Relaxed crystal structures

BeNH (P4/nmm), relaxed in rev-vdW-DF2:
{"group": "P4/nmm", "origin": 2, "cell": {"a": 3.076, "c": 4.573}, "sites": [["Be", "2a", 0.75, 0.25, 0], ["N", "2c", 0.25, 0.25, 0.178], ["H", "2c", 0.25, 0.25, 0.4018]]}

CaHBr (P4/nmm), relaxed in rev-vdW-DF2:
{"group": "P4/nmm", "origin": 2, "cell": {"a": 3.826, "c": 7.908}, "sites": [["H", "2a", 0.75, 0.25, 0], ["Ca", "2c", 0.25, 0.25, 0.1626], ["Br", "2c", 0.25, 0.25, 0.6702]]}

NaOH (P4/nmm), relaxed in rev-vdW-DF2:
{"group": "P4/nmm", "origin": 2, "cell": {"a": 4.452, "c": 3.34}, "sites": [["Na", "2a", 0.75, 0.25, 0], ["O", "2c", 0.25, 0.25, 0.226], ["H", "2c", 0.25, 0.25, 0.5173]]}

CaHCl (P4/nmm), relaxed in rev-vdW-DF2:
{"group": "P4/nmm", "origin": 2, "cell": {"a": 3.794, "c": 6.811}, "sites": [["H", "2a", 0.75, 0.25, 0], ["Ca", "2c", 0.25, 0.25, 0.1931], ["Cl", "2c", 0.25, 0.25, 0.6508]]}

MgHCl (P4/nmm), relaxed in rev-vdW-DF2:
{"group": "P4/nmm", "origin": 2, "cell": {"a": 3.321, "c": 7.763}, "sites": [["H", "2a", 0.75, 0.25, 0], ["Mg", "2c", 0.25, 0.25, 0.1481], ["Cl", "2c", 0.25, 0.25, 0.6854]]}

CaNH (P4/nmm), relaxed in rev-vdW-DF2:
{"group": "P4/nmm", "origin": 2, "cell": {"a": 4.589, "c": 3.565}, "sites": [["Ca", "2a", 0.75, 0.25, 0], ["N", "2c", 0.25, 0.25, 0.2284], ["H", "2c", 0.25, 0.25, 0.5201]]}

AlCH (P4/nmm), relaxed in rev-vdW-DF2:
{"group": "P4/nmm", "origin": 2, "cell": {"a": 3.692, "c": 4.816}, "sites": [["Al", "2a", 0.75, 0.25, 0], ["C", "2c", 0.25, 0.25, 0.1866], ["H", "2c", 0.25, 0.25, 0.4161]]}

SrHBr (P4/nmm), relaxed in rev-vdW-DF2:
{"group": "P4/nmm", "origin": 2, "cell": {"a": 4.203, "c": 7.252}, "sites": [["H", "2a", 0.75, 0.25, 0], ["Sr", "2c", 0.25, 0.25, 0.1871], ["Br", "2c", 0.25, 0.25, 0.6515]]}

ZnNH (P4/nmm), relaxed in rev-vdW-DF2:
{"group": "P4/nmm", "origin": 2, "cell": {"a": 3.777, "c": 4.371}, "sites": [["Zn", "2a", 0.75, 0.25, 0], ["N", "2c", 0.25, 0.25, 0.1987], ["H", "2c", 0.25, 0.25, 0.4341]]}

LiSH (P4/nmm), relaxed in r2SCAN+rVV10:
{"group": "P4/nmm", "origin": 2, "cell": {"a": 4.441, "c": 4.884}, "sites": [["Li", "2a", 0.75, 0.25, 0], ["S", "2c", 0.25, 0.25, 0.2136], ["H", "2c", 0.25, 0.25, 0.4877]]}
